Relaxed surfaces of MnFe2Ga3 (Cmmm)

Miller indices refer to the conventional cell with roughly a = 3.7 Å, b = 11.3 Å, c = 3.7 Å. A slab's termination, or an adsorbate's site, needn't be the most stable one. Unless it was free, the lattice is the bulk crystal's, which may come from another functional.

A (131) slab with H added as an adsorbate (16 Fe, 24 Ga, 1 H and 8 Mn atoms), relaxed in RPBE with the first 24 atoms held:
49
Lattice="8.1 0 0 -2.7489 9.2497 0 0 0 20.8908" pbc="T T F"
Ga 1.379 0.698 5.654
Ga 4.055 0.71 5.66
Ga 6.791 0.721 5.672
Ga -1.369 5.335 5.66
Ga 1.367 5.345 5.672
Ga 4.054 5.323 5.654
Mn 0.022 3.003 5.952
Fe 5.369 2.995 5.992
Fe -0.056 7.62 5.992
Mn 2.697 7.627 5.952
Fe 2.753 2.945 6.061
Fe 5.428 7.57 6.061
Fe 0.054 1.479 8.141
Fe 2.702 1.506 8.119
Mn 5.428 1.507 8.099
Ga 1.372 3.832 8.075
Ga 4.069 3.842 8.071
Ga 6.763 3.835 8.065
Mn 0.003 6.132 8.099
Fe 2.73 6.104 8.141
Fe 5.377 6.131 8.119
Ga -1.355 8.467 8.071
Ga 1.339 8.46 8.065
Ga 4.047 8.457 8.075
Fe 5.368 9.144 10.238
Ga 1.376 2.175 10.309
Ga 4.076 2.186 10.343
Ga 6.791 2.173 10.342
Fe 0.054 4.505 10.293
Fe 2.681 4.522 10.272
Mn 5.422 4.504 10.296
Ga -1.337 6.791 10.319
Ga 1.36 6.811 10.286
Ga 4.047 6.795 10.316
Mn -0.001 9.123 10.276
Fe 2.728 9.143 10.282
Fe 2.674 7.702 12.323
Fe 5.481 3.008 12.402
Fe 0.043 3.066 12.371
Fe 0.051 7.631 12.385
Mn 5.389 7.609 12.426
Mn 2.686 2.992 12.478
Ga 1.384 0.587 12.656
Ga 4.112 0.675 12.732
Ga 6.798 0.679 12.749
Ga -1.307 5.299 12.744
Ga 4.053 5.277 12.723
Ga 1.377 5.387 12.68
H 1.276 3.149 13.536

A (131) slab with H added as an adsorbate (16 Fe, 24 Ga, 1 H and 8 Mn atoms, net moment 0.1 μB), relaxed in RPBE with the first 24 atoms held:
49
Lattice="8.1 0 0 -2.7489 9.2497 0 0 0 20.8908" pbc="T T F"
Ga 1.379 0.698 5.654
Ga 4.055 0.71 5.66
Ga 6.791 0.721 5.672
Ga -1.369 5.335 5.66
Ga 1.367 5.345 5.672
Ga 4.054 5.323 5.654
Mn 0.022 3.003 5.952
Fe 5.369 2.995 5.992
Fe -0.056 7.62 5.992
Mn 2.697 7.627 5.952
Fe 2.753 2.945 6.061
Fe 5.428 7.57 6.061
Fe 0.054 1.479 8.141
Fe 2.702 1.506 8.119
Mn 5.428 1.507 8.099
Ga 1.372 3.832 8.075
Ga 4.069 3.842 8.071
Ga 6.763 3.835 8.065
Mn 0.003 6.132 8.099
Fe 2.73 6.104 8.141
Fe 5.377 6.131 8.119
Ga -1.355 8.467 8.071
Ga 1.339 8.46 8.065
Ga 4.047 8.457 8.075
Fe 5.369 9.141 10.236
Ga 1.37 2.167 10.343
Ga 4.094 2.161 10.35
Ga 6.787 2.161 10.31
Fe 0.038 4.496 10.279
Fe 2.69 4.513 10.255
Mn 5.423 4.488 10.312
Ga -1.341 6.797 10.298
Ga 1.352 6.774 10.313
Ga 4.05 6.781 10.311
Mn -0.008 9.116 10.296
Fe 2.72 9.108 10.262
Fe 2.665 7.65 12.321
Fe 5.54 2.999 12.445
Fe -0.037 3.077 12.374
Fe 0.056 7.623 12.39
Mn 5.412 7.606 12.411
Mn 2.731 2.992 12.457
Ga 1.385 0.63 12.726
Ga 4.116 0.642 12.735
Ga 6.795 0.581 12.657
Ga -1.301 5.34 12.702
Ga 4.066 5.274 12.732
Ga 1.378 5.302 12.752
H 6.835 2.903 13.567

A (131) slab with O added as an adsorbate (16 Fe, 24 Ga, 8 Mn and 1 O atoms, net moment 0.7 μB), relaxed in RPBE with the first 24 atoms held:
49
Lattice="8.1 0 0 -2.7489 9.2497 0 0 0 20.8908" pbc="T T F"
Ga 1.379 0.698 5.654
Ga 4.055 0.71 5.66
Ga 6.791 0.721 5.672
Ga -1.369 5.335 5.66
Ga 1.367 5.345 5.672
Ga 4.054 5.323 5.654
Mn 0.022 3.003 5.952
Fe 5.369 2.995 5.992
Fe -0.056 7.62 5.992
Mn 2.697 7.627 5.952
Fe 2.753 2.945 6.061
Fe 5.428 7.57 6.061
Fe 0.054 1.479 8.141
Fe 2.702 1.506 8.119
Mn 5.428 1.507 8.099
Ga 1.372 3.832 8.075
Ga 4.069 3.842 8.071
Ga 6.763 3.835 8.065
Mn 0.003 6.132 8.099
Fe 2.73 6.104 8.141
Fe 5.377 6.131 8.119
Ga -1.355 8.467 8.071
Ga 1.339 8.46 8.065
Ga 4.047 8.457 8.075
Fe 0.043 4.494 10.247
Ga 1.394 2.185 10.349
Ga 4.085 2.182 10.335
Ga 6.763 2.165 10.349
Fe 2.681 4.538 10.286
Mn 5.427 4.498 10.336
Ga -1.336 6.796 10.294
Ga 1.352 6.794 10.295
Ga 4.059 6.789 10.295
Mn -0.01 9.124 10.264
Fe 2.722 9.108 10.257
Fe 5.37 9.153 10.254
Fe -0.011 3.079 12.326
Fe 2.694 7.638 12.306
Fe 0.04 7.639 12.363
Mn 5.434 7.629 12.387
Mn 2.768 2.978 12.536
Fe 5.497 2.96 12.517
Ga 4.13 0.561 12.635
Ga 1.384 0.642 12.695
Ga 6.809 0.627 12.698
Ga -1.295 5.337 12.674
Ga 1.334 5.327 12.652
Ga 4.047 5.576 13.014
O 4.119 3.756 13.664

A (131) slab with O added as an adsorbate (16 Fe, 24 Ga, 8 Mn and 1 O atoms, net moment 0.8 μB), relaxed in RPBE with the first 24 atoms held:
49
Lattice="8.1 0 0 -2.7489 9.2497 0 0 0 20.8908" pbc="T T F"
Ga 1.379 0.698 5.654
Ga 4.055 0.71 5.66
Ga 6.791 0.721 5.672
Ga -1.369 5.335 5.66
Ga 1.367 5.345 5.672
Ga 4.054 5.323 5.654
Mn 0.022 3.003 5.952
Fe 5.369 2.995 5.992
Fe -0.056 7.62 5.992
Mn 2.697 7.627 5.952
Fe 2.753 2.945 6.061
Fe 5.428 7.57 6.061
Fe 0.054 1.479 8.141
Fe 2.702 1.506 8.119
Mn 5.428 1.507 8.099
Ga 1.372 3.832 8.075
Ga 4.069 3.842 8.071
Ga 6.763 3.835 8.065
Mn 0.003 6.132 8.099
Fe 2.73 6.104 8.141
Fe 5.377 6.131 8.119
Ga -1.355 8.467 8.071
Ga 1.339 8.46 8.065
Ga 4.047 8.457 8.075
Ga 1.389 2.173 10.288
Ga 4.09 2.18 10.309
Ga 6.773 2.169 10.283
Fe 0.045 4.502 10.259
Mn 5.41 4.524 10.32
Fe 2.714 4.552 10.281
Ga -1.348 6.809 10.337
Ga 1.374 6.799 10.334
Ga 4.058 6.807 10.299
Mn 0.005 9.115 10.304
Fe 2.712 9.119 10.274
Fe 5.378 9.148 10.273
Fe 0.02 2.996 12.284
Mn 2.706 2.943 12.391
Fe 5.508 2.987 12.38
Fe 0.071 7.601 12.419
Fe 2.73 7.718 12.394
Mn 5.372 7.654 12.514
Ga 1.405 0.652 12.715
Ga 4.128 0.686 12.695
Ga 6.808 0.744 12.674
Ga -1.253 5.226 12.653
Ga 1.364 5.21 12.659
Ga 4.086 4.96 12.942
O 4.029 6.774 13.574

A (131) slab with O added as an adsorbate (16 Fe, 24 Ga, 8 Mn and 1 O atoms, net moment 0.9 μB), relaxed in RPBE with the first 24 atoms held:
49
Lattice="8.1 0 0 -2.7489 9.2497 0 0 0 20.8908" pbc="T T F"
Ga 1.379 0.698 5.654
Ga 4.055 0.71 5.66
Ga 6.791 0.721 5.672
Ga -1.369 5.335 5.66
Ga 1.367 5.345 5.672
Ga 4.054 5.323 5.654
Mn 0.022 3.003 5.952
Fe 5.369 2.995 5.992
Fe -0.056 7.62 5.992
Mn 2.697 7.627 5.952
Fe 2.753 2.945 6.061
Fe 5.428 7.57 6.061
Fe 0.054 1.479 8.141
Fe 2.702 1.506 8.119
Mn 5.428 1.507 8.099
Ga 1.372 3.832 8.075
Ga 4.069 3.842 8.071
Ga 6.763 3.835 8.065
Mn 0.003 6.132 8.099
Fe 2.73 6.104 8.141
Fe 5.377 6.131 8.119
Ga -1.355 8.467 8.071
Ga 1.339 8.46 8.065
Ga 4.047 8.457 8.075
Fe 0.046 4.496 10.247
Fe 2.694 4.511 10.23
Fe 5.369 9.147 10.222
Ga 4.092 2.133 10.333
Ga 1.373 2.169 10.298
Ga 6.776 2.165 10.298
Mn 5.41 4.483 10.29
Ga 1.362 6.805 10.325
Ga 4.038 6.797 10.348
Mn -0.017 9.118 10.331
Fe 2.742 9.117 10.29
Ga -1.324 6.791 10.359
Fe -0.024 3.053 12.296
Mn 2.716 2.993 12.384
Fe 5.467 3.017 12.396
Fe 2.667 7.675 12.415
Mn 5.41 7.654 12.439
Fe 0.053 7.574 12.505
Ga 1.364 5.201 12.628
Ga 1.363 0.703 12.669
Ga 6.809 0.711 12.662
Ga 4.048 5.249 12.691
Ga -1.329 5.268 12.736
Ga 4.108 0.999 13.139
O 1.37 8.402 13.655

A (131) slab (16 Fe, 24 Ga and 8 Mn atoms), relaxed in RPBE with the first 24 atoms held:
48
Lattice="8.1 0 0 -2.7489 9.2497 0 0 0 20.8908" pbc="T T F"
Ga 1.379 0.698 5.654
Ga 4.055 0.71 5.66
Ga 6.791 0.721 5.672
Ga -1.369 5.335 5.66
Ga 1.367 5.345 5.672
Ga 4.054 5.323 5.654
Mn 0.022 3.003 5.952
Fe 5.369 2.995 5.992
Fe -0.056 7.62 5.992
Mn 2.697 7.627 5.952
Fe 2.753 2.945 6.061
Fe 5.428 7.57 6.061
Fe 0.054 1.479 8.141
Fe 2.702 1.506 8.119
Mn 5.428 1.507 8.099
Ga 1.372 3.832 8.075
Ga 4.069 3.842 8.071
Ga 6.763 3.835 8.065
Mn 0.003 6.132 8.099
Fe 2.73 6.104 8.141
Fe 5.377 6.131 8.119
Ga -1.355 8.467 8.071
Ga 1.339 8.46 8.065
Ga 4.047 8.457 8.075
Ga 1.377 2.167 10.32
Ga 4.086 2.165 10.328
Ga 6.779 2.158 10.322
Fe 0.047 4.493 10.27
Fe 2.695 4.521 10.253
Mn 5.422 4.494 10.294
Ga -1.338 6.79 10.327
Ga 1.355 6.782 10.322
Ga 4.052 6.791 10.32
Mn -0.004 9.118 10.292
Fe 2.721 9.118 10.272
Fe 5.37 9.146 10.252
Fe -0.007 3.061 12.332
Fe 2.672 7.684 12.334
Mn 2.729 3.002 12.443
Fe 5.478 3.012 12.401
Fe 0.055 7.636 12.399
Mn 5.403 7.626 12.441
Ga 1.381 0.66 12.721
Ga 4.119 0.668 12.733
Ga 6.795 0.68 12.736
Ga -1.307 5.295 12.733
Ga 1.369 5.306 12.737
Ga 4.057 5.285 12.726

A (131) slab with N added as an adsorbate (16 Fe, 24 Ga, 8 Mn and 1 N atoms, net moment 1.1 μB), relaxed in RPBE with the first 24 atoms held:
49
Lattice="8.1 0 0 -2.7489 9.2497 0 0 0 20.8908" pbc="T T F"
Ga 1.379 0.698 5.654
Ga 4.055 0.71 5.66
Ga 6.791 0.721 5.672
Ga -1.369 5.335 5.66
Ga 1.367 5.345 5.672
Ga 4.054 5.323 5.654
Mn 0.022 3.003 5.952
Fe 5.369 2.995 5.992
Fe -0.056 7.62 5.992
Mn 2.697 7.627 5.952
Fe 2.753 2.945 6.061
Fe 5.428 7.57 6.061
Fe 0.054 1.479 8.141
Fe 2.702 1.506 8.119
Mn 5.428 1.507 8.099
Ga 1.372 3.832 8.075
Ga 4.069 3.842 8.071
Ga 6.763 3.835 8.065
Mn 0.003 6.132 8.099
Fe 2.73 6.104 8.141
Fe 5.377 6.131 8.119
Ga -1.355 8.467 8.071
Ga 1.339 8.46 8.065
Ga 4.047 8.457 8.075
Ga 1.379 2.171 10.301
Ga 4.078 2.18 10.336
Ga 6.792 2.178 10.334
Fe 0.044 4.51 10.269
Fe 2.686 4.524 10.282
Mn 5.421 4.488 10.324
Ga -1.338 6.801 10.309
Ga 1.355 6.81 10.275
Ga 4.061 6.793 10.295
Mn -0.015 9.134 10.31
Fe 2.718 9.136 10.262
Fe -2.723 9.163 10.276
Fe 2.703 7.643 12.297
Mn 2.717 3.048 12.44
Fe 5.481 2.99 12.438
Fe 0.008 3.114 12.361
Fe 0.083 7.613 12.384
Mn 5.389 7.58 12.404
Ga 1.384 5.374 12.638
Ga 4.169 0.627 12.678
Ga 6.8 0.62 12.667
Ga -1.299 5.319 12.721
Ga 4.069 5.276 12.744
Ga 1.429 0.39 12.867
N 1.338 2.324 13.323

A (131) slab with N added as an adsorbate (16 Fe, 24 Ga, 8 Mn and 1 N atoms, net moment 0.8 μB), relaxed in RPBE with the first 24 atoms held:
49
Lattice="8.1 0 0 -2.7489 9.2497 0 0 0 20.8908" pbc="T T F"
Ga 1.379 0.698 5.654
Ga 4.055 0.71 5.66
Ga 6.791 0.721 5.672
Ga -1.369 5.335 5.66
Ga 1.367 5.345 5.672
Ga 4.054 5.323 5.654
Mn 0.022 3.003 5.952
Fe 5.369 2.995 5.992
Fe -0.056 7.62 5.992
Mn 2.697 7.627 5.952
Fe 2.753 2.945 6.061
Fe 5.428 7.57 6.061
Fe 0.054 1.479 8.141
Fe 2.702 1.506 8.119
Mn 5.428 1.507 8.099
Ga 1.372 3.832 8.075
Ga 4.069 3.842 8.071
Ga 6.763 3.835 8.065
Mn 0.003 6.132 8.099
Fe 2.73 6.104 8.141
Fe 5.377 6.131 8.119
Ga -1.355 8.467 8.071
Ga 1.339 8.46 8.065
Ga 4.047 8.457 8.075
Fe 0.043 4.507 10.247
Ga 1.387 2.186 10.331
Ga 4.084 2.192 10.325
Ga 6.782 2.177 10.334
Fe 2.667 4.542 10.279
Ga -1.334 6.803 10.302
Ga 1.357 6.807 10.305
Ga 4.058 6.786 10.322
Mn -0.014 9.13 10.267
Fe 2.723 9.125 10.261
Fe 5.365 9.146 10.25
Mn 5.421 4.506 10.351
Fe 0.016 3.098 12.323
Fe 2.709 7.69 12.318
Fe 0.05 7.665 12.383
Mn 5.455 7.671 12.402
Mn 2.835 3.039 12.477
Fe 5.462 2.989 12.489
Ga 4.137 0.601 12.619
Ga 1.408 0.706 12.701
Ga 6.824 0.68 12.691
Ga -1.288 5.333 12.694
Ga 1.353 5.335 12.664
Ga 4.036 5.649 13.113
N 4.145 3.724 13.506

A (131) slab with N added as an adsorbate (16 Fe, 24 Ga, 8 Mn and 1 N atoms, net moment 0.6 μB), relaxed in RPBE with the first 24 atoms held:
49
Lattice="8.1 0 0 -2.7489 9.2497 0 0 0 20.8908" pbc="T T F"
Ga 1.379 0.698 5.654
Ga 4.055 0.71 5.66
Ga 6.791 0.721 5.672
Ga -1.369 5.335 5.66
Ga 1.367 5.345 5.672
Ga 4.054 5.323 5.654
Mn 0.022 3.003 5.952
Fe 5.369 2.995 5.992
Fe -0.056 7.62 5.992
Mn 2.697 7.627 5.952
Fe 2.753 2.945 6.061
Fe 5.428 7.57 6.061
Fe 0.054 1.479 8.141
Fe 2.702 1.506 8.119
Mn 5.428 1.507 8.099
Ga 1.372 3.832 8.075
Ga 4.069 3.842 8.071
Ga 6.763 3.835 8.065
Mn 0.003 6.132 8.099
Fe 2.73 6.104 8.141
Fe 5.377 6.131 8.119
Ga -1.355 8.467 8.071
Ga 1.339 8.46 8.065
Ga 4.047 8.457 8.075
Fe 5.369 9.163 10.239
Ga 1.375 2.202 10.327
Ga 4.073 2.191 10.332
Ga 6.782 2.176 10.335
Fe 0.024 4.509 10.314
Fe 2.707 4.538 10.282
Mn 5.42 4.506 10.264
Ga -1.344 6.813 10.311
Ga 1.357 6.769 10.335
Ga 4.049 6.813 10.302
Mn 0.002 9.126 10.272
Fe 2.721 9.127 10.274
Fe 2.69 7.72 12.323
Fe 5.47 3.036 12.395
Fe 0.016 3.063 12.416
Fe 0.049 7.668 12.378
Mn 5.382 7.652 12.427
Mn 2.648 3.022 12.503
Ga 1.388 0.591 12.621
Ga 4.111 0.692 12.692
Ga 6.792 0.697 12.725
Ga -1.323 5.334 12.671
Ga 4.083 5.304 12.657
Ga 1.395 5.689 13.167
N 1.326 3.759 13.492
